Relaxed structures: Fm-3m Ag(111) on P63/mmc NbSe2(0001)

13 cells of Ag(111) on 9 of NbSe2(0001), with [4-1-3] along [11-20]; the film is strained by −0.1% and −0.1% in the plane and +0.2% along its normal. The learned potential PET-MAD placed the film on the substrate, for up to three pairs of terminations. DFT then relaxed up to 6 Å on each side of the interface, with the rest of the substrate held and the rest of the film rigid, and the same atoms of each slab alone.

The interface (Ag65Nb18Se36), relaxed in r2SCAN+rVV10:
119
Lattice="10.3998 0 0 -5.1999 9.0065 0 0 0 34.56" pbc="T T F"
Se -0.009 2.002 6.557
Se 3.458 2.002 6.557
Se 6.924 2.002 6.557
Se -1.742 5.004 6.557
Se 1.724 5.004 6.557
Se 5.191 5.004 6.557
Se -3.475 8.006 6.557
Se -0.009 8.006 6.557
Se 3.458 8.006 6.557
Nb 3.461 0.002 8.225
Nb 6.927 0.002 8.225
Nb 10.394 0.002 8.225
Nb 1.728 3.004 8.225
Nb 5.194 3.004 8.225
Nb 8.661 3.004 8.225
Nb -0.006 6.006 8.225
Nb 3.461 6.006 8.225
Nb 6.927 6.006 8.225
Se -0.006 2.007 9.874
Se 3.461 2.007 9.874
Se 6.927 2.007 9.874
Se -1.739 5.009 9.874
Se 1.727 5.009 9.874
Se 5.194 5.009 9.874
Se -3.472 8.011 9.874
Se -0.006 8.011 9.874
Se 3.461 8.011 9.874
Se 1.751 0.994 12.821
Se 5.184 0.997 12.813
Se 3.478 3.981 12.829
Se 6.935 4.002 12.846
Se -1.742 7.028 12.813
Se 1.713 7.011 12.837
Se 5.224 7.021 12.834
Se 8.665 1.01 12.859
Se -0.002 4.004 12.858
Nb 3.472 6.006 14.418
Nb 0.03 0.037 14.47
Nb 3.473 0.002 14.485
Nb 6.887 0.031 14.468
Nb 1.732 2.967 14.465
Nb 5.213 2.963 14.474
Nb 8.652 3.019 14.503
Nb -3.427 6.008 14.472
Nb -0.068 6.029 14.472
Se 8.653 0.983 16.141
Se 0.021 4.008 16.141
Se 3.478 4.018 16.098
Se 1.732 6.986 16.087
Se 5.179 7.015 16.096
Se 1.745 1.013 16.179
Se 5.196 0.986 16.186
Se 6.91 4.02 16.161
Se -1.757 7.017 16.187
Ag -1.75 3.069 18.633
Ag 7.898 0.312 18.678
Ag 0.274 0.986 18.673
Ag 3.02 1.684 18.693
Ag 5.835 2.36 18.667
Ag 1.007 3.795 18.679
Ag 3.809 4.436 18.693
Ag 6.64 5.102 18.682
Ag -0.964 5.869 18.669
Ag 1.851 6.575 18.69
Ag 4.684 7.198 18.694
Ag -2.936 7.901 18.695
Ag -0.14 8.643 18.691
Ag 3.452 0.058 21.014
Ag 6.273 0.746 21.004
Ag 9.07 1.456 20.995
Ag 1.448 2.16 21.006
Ag 4.253 2.825 21.003
Ag 7.053 3.503 20.996
Ag -0.567 4.228 20.993
Ag 2.239 4.921 20.996
Ag 5.045 5.587 21
Ag -2.565 6.28 21.007
Ag 0.245 6.992 20.999
Ag 3.065 7.682 20.996
Ag -4.544 8.375 21.005
Ag 1.865 0.502 23.352
Ag 4.665 1.195 23.352
Ag 7.465 1.888 23.352
Ag -0.135 2.581 23.352
Ag 2.665 3.273 23.352
Ag 5.465 3.966 23.352
Ag -2.135 4.659 23.352
Ag 0.665 5.352 23.352
Ag 3.465 6.045 23.352
Ag 6.265 6.737 23.352
Ag -1.335 7.43 23.352
Ag 1.465 8.123 23.352
Ag 4.265 8.816 23.352
Ag 7.869 0.27 25.706
Ag 0.269 0.963 25.706
Ag 3.069 1.656 25.706
Ag 5.869 2.349 25.706
Ag -1.731 3.042 25.706
Ag 1.069 3.734 25.706
Ag 3.869 4.427 25.706
Ag 6.669 5.12 25.706
Ag -0.931 5.813 25.706
Ag 1.869 6.506 25.706
Ag 4.669 7.198 25.706
Ag -2.931 7.891 25.706
Ag -0.131 8.584 25.706
Ag 3.467 0.041 28.069
Ag 6.267 0.734 28.069
Ag 9.067 1.427 28.069
Ag 1.467 2.119 28.069
Ag 4.267 2.812 28.069
Ag 7.067 3.505 28.069
Ag -0.533 4.198 28.069
Ag 2.267 4.891 28.069
Ag 5.067 5.583 28.069
Ag -2.533 6.276 28.069
Ag 0.267 6.969 28.069
Ag 3.067 7.662 28.069
Ag -4.533 8.355 28.069

The strained slab of Fm-3m Ag(111) alone (Ag65), relaxed in r2SCAN+rVV10:
65
Lattice="10.3998 0 0 -5.1999 9.0065 0 0 0 23.04" pbc="T T F"
Ag 7.848 0.299 6.803
Ag 0.254 0.992 6.807
Ag 3.053 1.687 6.809
Ag 5.852 2.379 6.809
Ag -1.748 3.07 6.807
Ag 1.05 3.763 6.807
Ag 3.853 4.459 6.805
Ag 6.653 5.152 6.809
Ag -0.946 5.843 6.808
Ag 1.854 6.532 6.808
Ag 4.654 7.23 6.809
Ag -2.945 7.923 6.806
Ag -0.144 8.614 6.807
Ag 3.454 0.069 9.174
Ag 6.253 0.761 9.169
Ag 9.051 1.453 9.17
Ag 1.45 2.146 9.172
Ag 4.251 2.842 9.171
Ag 7.053 3.533 9.173
Ag -0.549 4.226 9.17
Ag 2.253 4.918 9.171
Ag 5.052 5.609 9.172
Ag -2.549 6.307 9.171
Ag 0.254 6.996 9.171
Ag 3.055 7.689 9.171
Ag -4.546 8.383 9.173
Ag 1.85 0.531 11.521
Ag 4.65 1.223 11.521
Ag 7.45 1.916 11.521
Ag -0.15 2.609 11.521
Ag 2.65 3.302 11.521
Ag 5.45 3.995 11.521
Ag -2.15 4.687 11.521
Ag 0.65 5.38 11.521
Ag 3.45 6.073 11.521
Ag 6.25 6.766 11.521
Ag -1.35 7.459 11.521
Ag 1.45 8.151 11.521
Ag 4.25 8.844 11.521
Ag 7.854 0.299 13.874
Ag 0.254 0.992 13.874
Ag 3.054 1.684 13.874
Ag 5.854 2.377 13.874
Ag -1.746 3.07 13.874
Ag 1.054 3.763 13.874
Ag 3.854 4.456 13.874
Ag 6.654 5.148 13.874
Ag -0.946 5.841 13.874
Ag 1.854 6.534 13.874
Ag 4.654 7.227 13.874
Ag -2.946 7.92 13.874
Ag -0.146 8.612 13.874
Ag 3.452 0.069 16.237
Ag 6.252 0.762 16.237
Ag 9.052 1.455 16.237
Ag 1.452 2.148 16.237
Ag 4.252 2.84 16.237
Ag 7.052 3.533 16.237
Ag -0.548 4.226 16.237
Ag 2.252 4.919 16.237
Ag 5.052 5.612 16.237
Ag -2.548 6.305 16.237
Ag 0.252 6.997 16.237
Ag 3.052 7.69 16.237
Ag -4.548 8.383 16.237
